Relaxed structures: Cmcm Pd3S(001) on Pm-3n Nb3Te(110)

2 cells of Pd3S(001) on 1 of Nb3Te(110), with [010] along [001]; the film is strained by +0.9% and −1.9% in the plane and +0.9% along its normal. The learned potential PET-MAD placed the film on the substrate, for up to three pairs of terminations. DFT then relaxed up to 6 Å on each side of the interface, with the rest of the substrate held and the rest of the film rigid, and the same atoms of each slab alone.

The interface (24 Nb, 24 Pd, 8 S and 8 Te atoms), relaxed in r2SCAN+rVV10:
64
Lattice="5.2535 0 0 0 7.4296 0 0 0 40.32" pbc="T T F"
Te 0.001 0.013 7.264
Te 2.622 3.704 7.268
Nb 5.249 4.557 8.239
Nb 2.63 6.591 8.24
Nb 1.315 1.859 9.183
Nb 3.943 1.857 9.181
Nb 2.628 4.691 10.022
Nb 5.253 6.457 10.019
Te 2.627 0.001 10.985
Te 0.001 3.717 10.985
Nb 0 0.93 11.884
Nb 2.627 2.784 11.883
Nb 1.313 5.572 12.824
Nb 3.94 5.572 12.824
Nb 2.627 0.929 13.752
Nb 0 2.786 13.752
Te 0 0 14.681
Te 2.627 3.715 14.681
Nb 0 4.644 15.61
Nb 2.627 6.501 15.61
Nb 1.31 1.855 16.527
Nb 3.936 1.861 16.527
Nb 2.616 4.63 17.493
Nb 5.242 6.516 17.493
Te 5.238 3.733 18.387
Te 2.612 7.413 18.386
Nb 5.225 1.017 19.308
Nb 2.599 2.7 19.308
Nb 1.294 5.581 20.222
Nb 3.921 5.566 20.223
Nb 2.642 0.712 21.203
Nb 0.022 3.005 21.207
Pd 0.049 0.164 21.854
Pd 2.681 3.556 21.854
Pd 4.404 5.198 23.159
Pd 1.778 5.959 23.158
S 3.505 0.004 23.446
S 0.879 3.726 23.446
Pd 1.686 1.468 23.722
Pd 4.313 2.262 23.729
Pd 2.54 3.907 25.036
Pd 5.167 7.255 25.035
Pd 3.363 1.475 26.547
Pd 0.736 2.259 26.544
S 1.533 0.013 26.637
S 4.16 3.722 26.637
Pd 0.698 5.166 26.719
Pd 3.325 5.998 26.717
Pd 5.128 0.009 28.216
Pd 2.502 3.724 28.216
S 3.476 0 29.788
Pd 1.685 1.444 29.826
Pd 4.308 2.28 29.824
S 0.849 3.715 29.788
Pd 4.311 5.159 29.826
Pd 1.682 5.995 29.824
Pd 5.078 0.005 31.41
Pd 2.451 3.72 31.41
Pd 3.166 1.437 32.83
Pd 0.536 2.287 32.819
Pd 0.539 5.152 32.83
Pd 3.163 6.002 32.819
S 1.379 0.004 33.111
S 4.006 3.719 33.111

The strained slab of Cmcm Pd3S(001) alone (24 Pd and 8 S atoms), relaxed in r2SCAN+rVV10:
32
Lattice="5.2535 0 0 0 7.4296 0 0 0 25.6" pbc="T T F"
Pd 5.216 0.015 7.279
Pd 2.59 3.727 7.279
S 3.501 0.013 8.665
S 0.875 3.729 8.665
Pd 1.743 1.467 8.767
Pd 4.37 2.275 8.768
Pd 4.369 5.182 8.765
Pd 1.742 5.99 8.765
Pd 5.113 0.013 10.309
Pd 2.486 3.729 10.309
S 1.488 0.014 11.901
Pd 3.296 1.468 11.877
Pd 0.669 2.275 11.875
S 4.115 3.729 11.901
Pd 0.669 5.182 11.877
Pd 3.295 5.99 11.876
Pd 5.074 0.013 13.47
Pd 2.448 3.728 13.47
S 3.422 0.004 15.042
S 0.795 3.719 15.042
Pd 1.631 1.449 15.08
Pd 4.254 2.284 15.078
Pd 4.257 5.164 15.08
Pd 1.628 5.999 15.078
Pd 5.024 0.009 16.664
Pd 2.397 3.724 16.664
Pd 3.111 1.441 18.084
Pd 0.482 2.291 18.073
Pd 0.485 5.156 18.084
Pd 3.109 6.006 18.073
S 1.325 0.008 18.365
S 3.952 3.723 18.365

The interface (24 Nb, 24 Pd, 8 S and 8 Te atoms), relaxed in r2SCAN+rVV10:
64
Lattice="5.2535 0 0 0 7.4296 0 0 0 40.32" pbc="T T F"
Te 0.001 0.013 7.051
Te 2.622 3.704 7.056
Nb 5.249 4.557 8.026
Nb 2.63 6.591 8.027
Nb 1.315 1.859 8.97
Nb 3.943 1.857 8.968
Nb 2.628 4.691 9.809
Nb 5.253 6.457 9.806
Te 2.627 0.001 10.772
Te 0.001 3.717 10.772
Nb 0 0.93 11.672
Nb 2.627 2.784 11.671
Nb 1.313 5.572 12.611
Nb 3.94 5.572 12.611
Nb 2.627 0.929 13.54
Nb 0 2.786 13.54
Te 0 0 14.468
Te 2.627 3.715 14.468
Nb 0 4.644 15.397
Nb 2.627 6.501 15.397
Nb 1.31 1.855 16.315
Nb 3.937 1.858 16.315
Nb 2.634 4.621 17.262
Nb 0.007 6.521 17.261
Te 0.007 3.716 18.176
Te 2.633 7.425 18.175
Nb 5.242 1.013 19.126
Nb 2.616 2.697 19.126
Nb 1.356 5.55 19.97
Nb 3.983 5.59 19.97
Nb 2.61 0.721 21.143
Nb 5.24 2.987 21.142
S 0.245 0.121 21.375
S 2.874 3.583 21.375
Pd 0.145 5.455 22.503
Pd 2.772 5.674 22.503
Pd 4.263 0.698 23.214
Pd 1.642 2.991 23.211
Pd 1.619 0.242 23.889
Pd 4.251 3.448 23.887
S 0.687 3.714 25.43
Pd 2.509 5.172 25.367
Pd 5.135 5.945 25.368
S 3.313 7.404 25.428
Pd 5.11 1.43 25.734
Pd 2.484 2.258 25.732
Pd 4.319 3.701 27.093
Pd 1.693 7.416 27.093
Pd 3.509 1.428 28.683
Pd 0.881 2.255 28.679
S 2.67 3.696 28.675
Pd 0.882 5.142 28.683
Pd 3.508 5.97 28.679
S 0.043 7.411 28.675
Pd 4.312 3.698 30.268
Pd 1.685 7.413 30.268
Pd 5.063 1.427 31.807
Pd 2.436 2.253 31.796
Pd 2.437 5.142 31.807
Pd 5.062 5.968 31.796
S 0.676 3.698 31.929
S 3.303 7.412 31.929
Pd 4.212 3.699 33.33
Pd 1.585 7.414 33.33

The strained slab of Cmcm Pd3S(001) alone (24 Pd and 8 S atoms), relaxed in r2SCAN+rVV10:
32
Lattice="5.2535 0 0 0 7.4296 0 0 0 25.6" pbc="T T F"
S 2.929 3.693 7.183
S 0.303 7.408 7.183
Pd 3.787 1.414 7.596
Pd 1.16 2.258 7.596
Pd 1.16 5.129 7.596
Pd 3.786 5.973 7.596
Pd 4.452 3.694 8.947
Pd 1.825 7.408 8.947
Pd 5.23 1.424 10.482
Pd 2.603 2.249 10.481
Pd 2.603 5.139 10.482
Pd 5.23 5.964 10.481
S 0.786 3.695 10.582
S 3.413 7.409 10.582
Pd 4.364 3.694 12.126
Pd 1.738 7.409 12.126
Pd 3.554 1.42 13.716
Pd 0.926 2.248 13.712
S 2.715 3.689 13.708
Pd 0.927 5.135 13.716
Pd 3.553 5.963 13.712
S 0.088 7.404 13.708
Pd 4.357 3.691 15.301
Pd 1.73 7.406 15.301
Pd 5.108 1.42 16.84
Pd 2.481 2.246 16.829
Pd 2.482 5.135 16.84
Pd 5.107 5.961 16.829
S 0.721 3.69 16.962
S 3.348 7.405 16.962
Pd 4.257 3.692 18.363
Pd 1.63 7.406 18.363
